Relaxed surfaces of YPr2Na3O6 (C2/m)

Miller indices refer to the conventional cell with roughly a = 6.1 Å, b = 10.5 Å, c = 5.9 Å, beta = 110.1°. A slab's termination, or an adsorbate's site, needn't be the most stable one. Unless it was free, the lattice is the bulk crystal's, which may come from another functional.

A (131) slab (15 Na, 30 O, 10 Pr and 5 Y atoms), relaxed in r2SCAN+rVV10:
60
Lattice="7.7029 0 0 -2.8194 9.3971 0 0 0 25.7222" pbc="T T F"
Pr 2.416 0.768 7.928
Na -0.568 2.254 7.913
Pr -2.021 6.982 7.916
O -2.566 9.261 7.906
O 4.678 1.673 8.037
O 1.965 3.052 7.998
O 6.217 4.605 8.036
Na 1.223 5.393 8.016
O 3.546 6.045 7.966
Na 2.74 8.407 8.014
Y 4.023 3.882 8.09
O 0.286 7.802 8.103
O 2.649 0.554 10.229
O -1.747 6.93 10.224
O 4.243 3.773 10.267
Pr 4.911 1.43 10.372
Na 1.842 2.974 10.427
Pr -1.159 4.575 10.369
Na 3.447 6.162 10.375
Y 0.43 7.717 10.35
Na -2.55 9.296 10.406
O 1.033 5.52 10.476
O 2.582 8.487 10.472
O -0.552 2.264 10.577
O 0.563 7.643 12.671
Na 2.572 0.609 12.818
O 5.135 1.41 12.796
O -0.99 4.414 12.793
Y -0.403 2.19 12.861
O 1.762 2.971 12.926
Na 4.325 3.772 12.904
Pr 1.24 5.324 12.856
Na -1.812 6.889 12.861
Pr 2.838 8.454 12.866
O -2.634 9.363 12.929
O 3.515 6.135 13.052
O -0.253 2.117 15.145
O 1.496 5.29 15.25
O 3.045 8.257 15.246
Na 5.055 1.406 15.295
Na -1.074 4.482 15.316
Na 0.631 7.615 15.348
Pr 1.986 2.95 15.35
Y 3.648 6.061 15.372
Pr -2.466 9.202 15.353
O 2.654 0.607 15.455
O 4.249 3.827 15.493
O -1.878 6.848 15.498
Y 2.874 0.498 17.633
O 3.792 5.976 17.619
O 4.933 1.328 17.724
O 2.219 2.707 17.685
Na 1.338 5.371 17.708
Na 2.855 8.385 17.706
O -2.139 9.173 17.686
Na -0.238 2.127 17.809
Pr 4.482 3.613 17.794
O -1.059 4.517 17.816
Pr -1.604 6.795 17.806
O 0.532 7.732 17.756

A (10-1) slab (15 Na, 30 O, 10 Pr and 5 Y atoms), relaxed in r2SCAN+rVV10:
60
Lattice="6.8476 0 0 0 10.6049 0 0 0 25.6918" pbc="T T F"
O 3.34 0 7.87
Pr 1.835 1.794 7.915
Na 5.119 5.302 7.916
Pr 1.835 8.81 7.915
Na 5.104 1.689 8.003
O 0.254 3.637 8.022
O 3.3 3.609 7.987
O 0.254 6.968 8.022
O 3.3 6.996 7.987
Na 5.104 8.916 8.003
O 0.152 0 8.094
Y 1.863 5.302 8.07
O 1.552 1.703 10.22
O 1.603 5.302 10.243
O 1.552 8.902 10.22
Na 3.406 0 10.338
Y 6.831 0 10.335
Pr 6.792 3.528 10.358
Na 3.389 3.594 10.414
Na 3.389 7.011 10.414
Pr 6.792 7.077 10.358
O 5.273 1.678 10.453
O 5.273 8.927 10.453
O 5.199 5.302 10.574
O 6.67 0 12.65
Na 1.598 1.691 12.846
Pr 5.021 1.758 12.846
O 6.579 3.596 12.784
Na 1.598 5.302 12.846
Y 5.021 5.302 12.846
O 6.579 7.008 12.784
Pr 5.021 8.847 12.846
Na 1.598 8.914 12.846
O 3.464 3.596 12.908
O 3.464 7.008 12.908
O 3.373 0 13.042
O 4.844 5.302 15.118
O 4.77 1.678 15.239
O 4.77 8.927 15.239
Pr 3.251 3.528 15.334
Na 6.654 3.594 15.278
Na 6.654 7.011 15.278
Pr 3.251 7.077 15.334
Y 3.212 0 15.357
Na 6.637 0 15.354
O 1.592 5.302 15.449
O 1.643 1.703 15.471
O 1.643 8.902 15.471
O 3.044 0 17.598
Y 1.332 5.302 17.621
Na 4.939 1.689 17.689
O 2.941 3.637 17.67
O 6.743 3.609 17.705
O 2.941 6.968 17.67
O 6.743 6.996 17.705
Na 4.939 8.916 17.689
O 6.703 0 17.821
Pr 1.361 1.794 17.777
Na 4.924 5.302 17.775
Pr 1.361 8.81 17.777

A (001) slab (12 Na, 24 O, 8 Pr and 4 Y atoms), relaxed in r2SCAN+rVV10:
48
Lattice="6.1199 0 0 0.0168 10.5903 0 0 0 26.5407" pbc="T T F"
Na 1.143 5.238 8.114
Na 1.14 8.836 8.1
Na 1.188 1.755 8.169
O 0.07 0.057 9.224
O 0.081 3.444 9.243
O 0.149 7.036 9.179
O 2.962 1.753 9.516
O 2.825 5.321 9.498
O 2.828 8.755 9.474
Pr 4.999 5.279 10.311
Pr 5.003 8.81 10.289
Y 5.014 1.746 10.367
Y 1.964 7.045 10.679
Pr 1.969 3.518 10.824
Pr 1.987 10.567 10.795
O 4.169 0.033 11.665
O 4.171 3.458 11.658
O 4.011 7.05 11.675
O 0.736 1.739 11.833
O 0.852 5.386 11.819
O 0.847 8.711 11.76
Na 5.848 3.519 13.201
Na 5.979 7.107 13.171
Na 5.953 10.47 13.2
Na 3.367 1.73 13.34
Na 3.279 5.369 13.341
Na 3.253 8.732 13.37
O 2.359 3.51 14.708
O 2.259 10.453 14.722
O 2.264 7.128 14.78
O 5.044 1.791 14.882
O 5.046 5.216 14.876
O 5.221 8.789 14.866
Pr 1.126 1.731 15.716
Pr 1.125 5.272 15.746
Y 1.148 8.794 15.862
Y 4.201 3.503 16.173
Pr 4.232 10.56 16.23
Pr 4.229 7.029 16.252
O 0.133 3.496 17.025
O 0.287 10.518 17.043
O 0.284 7.084 17.066
O 3.014 1.804 17.297
O 3.025 5.192 17.317
O 2.963 8.803 17.362
Na 1.952 0.011 18.426
Na 1.907 3.494 18.372
Na 1.971 7.003 18.44

A (131) slab (24 Na, 48 O, 16 Pr and 8 Y atoms), relaxed in r2SCAN+rVV10 with the first 32 atoms held:
96
Lattice="7.7029 0 0 -2.8194 9.3971 0 0 0 33.0961" pbc="T T F"
O 1.759 2.974 12.923
Na 4.319 3.773 12.918
O -2.63 9.373 12.932
O 3.489 6.137 13.026
O -0.233 2.106 15.154
O 3.066 8.267 15.248
Na 5.068 1.354 15.319
Pr 2.028 2.919 15.316
Na -1.063 4.47 15.262
O 1.496 5.269 15.257
Y 3.658 6.053 15.319
Pr -2.414 9.186 15.322
O 4.251 3.838 15.39
O -1.882 6.836 15.381
Na 0.677 7.636 15.376
O 2.667 0.602 15.484
O 3.828 5.969 17.612
O 2.244 2.733 17.706
Na 2.998 8.332 17.72
O -2.145 9.132 17.715
Y 2.836 0.518 17.777
O 4.998 1.301 17.839
Na -0.145 2.101 17.834
Pr 4.467 3.651 17.78
Na 1.426 5.217 17.777
Pr -1.614 6.782 17.774
O 0.609 7.701 17.848
O -0.975 4.464 17.942
O 3.005 0.434 20.07
Na 2.176 2.797 20.178
O 4.735 3.597 20.173
O -1.398 6.595 20.164
Pr 2.415 0.768 7.928
Na -0.566 2.256 7.906
Pr -2.022 6.983 7.916
O -2.567 9.262 7.905
O 4.678 1.673 8.034
O 1.963 3.053 7.993
O 6.217 4.605 8.033
Na 1.222 5.392 8.013
O 3.545 6.045 7.962
Na 2.741 8.405 8.012
Y 4.022 3.883 8.085
O 0.286 7.802 8.1
O 2.65 0.553 10.228
O -1.744 6.929 10.222
O 4.242 3.773 10.259
Y 0.433 7.715 10.345
Pr 4.913 1.433 10.366
Na 1.842 2.982 10.427
Pr -1.161 4.574 10.366
Na 3.444 6.156 10.383
Na -2.552 9.297 10.403
O 1.03 5.518 10.477
O 2.586 8.49 10.469
O -0.552 2.263 10.579
O 0.568 7.65 12.665
Na 2.575 0.607 12.788
O 5.135 1.407 12.792
O -0.996 4.408 12.787
Y -0.41 2.192 12.864
Pr 1.224 5.329 12.862
Na -1.809 6.883 12.865
Pr 2.837 8.46 12.861
Pr 5.271 1.242 20.234
Y -0.799 4.379 20.232
Pr 0.838 7.508 20.235
Na -2.218 9.085 20.231
O -0.212 2.162 20.309
O 1.36 5.164 20.304
Na 3.919 5.963 20.308
O 3.107 8.317 20.431
O -0.657 4.308 22.517
O 5.465 1.052 22.619
O 1.089 7.478 22.627
Na 3.05 0.415 22.714
Pr -0.047 1.997 22.73
Na 4.653 3.588 22.669
Pr 1.581 5.138 22.73
Na -1.476 6.671 22.693
O 2.253 2.798 22.837
Y 3.242 8.253 22.751
O 3.845 6.017 22.868
O -2.283 9.038 22.874
Y 2.473 2.688 25.012
O 3.389 8.166 24.996
O 2.95 0.526 25.134
Na 5.272 1.179 25.083
O 0.277 1.966 25.064
O 4.531 3.518 25.103
O 1.817 4.897 25.062
Na 0.934 7.563 25.084
Na -0.642 4.315 25.19
Pr 4.08 5.802 25.168
O -1.461 6.706 25.191
Pr -2.005 8.985 25.18

A (10-1) slab (24 Na, 48 O, 16 Pr and 8 Y atoms), relaxed in r2SCAN+rVV10 with the first 30 atoms held:
96
Lattice="6.8476 0 0 0 10.6049 0 0 0 33.0421" pbc="T T F"
O 3.465 3.609 12.903
O 3.465 6.996 12.903
O 3.401 0 13.012
O 4.816 5.302 15.13
O 4.752 1.693 15.239
O 4.752 8.911 15.239
Y 3.195 0 15.296
Na 6.619 0 15.296
Pr 3.195 3.531 15.296
Na 6.619 3.617 15.296
Na 6.619 6.988 15.296
Pr 3.195 7.074 15.296
O 1.639 1.693 15.353
O 1.639 8.911 15.353
O 1.575 5.302 15.462
O 2.99 0 17.58
Na 4.793 1.686 17.746
Pr 1.369 1.771 17.746
O 2.925 3.609 17.689
Y 1.369 5.302 17.746
Na 4.793 5.302 17.746
O 2.925 6.996 17.689
Pr 1.369 8.833 17.746
Na 4.793 8.919 17.746
O 6.661 3.609 17.803
O 6.661 6.996 17.803
O 6.596 0 17.912
O 1.163 5.302 20.03
O 1.099 1.693 20.14
O 1.099 8.911 20.14
O 3.343 0 7.866
Pr 1.838 1.793 7.914
Na 5.123 5.302 7.906
Pr 1.838 8.811 7.914
Na 5.105 1.688 7.998
O 0.257 3.637 8.018
O 3.303 3.609 7.98
O 0.257 6.968 8.018
O 3.303 6.996 7.98
Na 5.105 8.917 7.998
O 0.153 0 8.091
Y 1.868 5.302 8.065
O 1.551 1.703 10.219
O 1.606 5.302 10.237
O 1.551 8.902 10.219
Na 3.406 0 10.35
Y 6.827 0 10.33
Pr 6.792 3.53 10.351
Na 3.392 3.595 10.411
Na 3.392 7.01 10.411
Pr 6.792 7.075 10.351
O 5.274 1.682 10.45
O 5.274 8.923 10.45
O 5.198 5.302 10.573
O 6.664 0 12.644
Na 1.594 1.691 12.839
Pr 5.033 1.768 12.845
O 6.581 3.607 12.778
Na 1.588 5.302 12.824
Y 5.025 5.302 12.846
O 6.581 6.998 12.778
Pr 5.033 8.837 12.845
Na 1.594 8.914 12.839
Na 2.976 0 20.218
Y 6.387 0 20.196
Pr 6.38 3.535 20.197
Na 2.97 3.612 20.203
Na 2.97 6.993 20.203
Pr 6.38 7.07 20.197
O 4.832 1.696 20.264
O 4.832 8.909 20.264
O 4.748 5.302 20.398
O 6.214 0 22.469
Na 1.173 1.708 22.631
O 6.138 3.621 22.592
O 6.138 6.984 22.592
Na 1.173 8.897 22.631
Pr 4.62 1.772 22.691
Na 1.159 5.302 22.692
Y 4.585 5.302 22.712
Pr 4.62 8.832 22.691
O 2.959 0 22.805
O 3.013 3.6 22.823
O 3.013 7.005 22.823
Y 2.697 0 24.977
O 4.308 1.665 25.024
Na 6.307 3.615 25.044
O 4.412 5.302 24.951
Na 6.307 6.99 25.044
O 4.308 8.94 25.024
Na 6.29 0 25.136
O 1.261 1.694 25.062
Pr 2.727 3.509 25.128
Pr 2.727 7.096 25.128
O 1.261 8.911 25.062
O 1.222 5.302 25.176
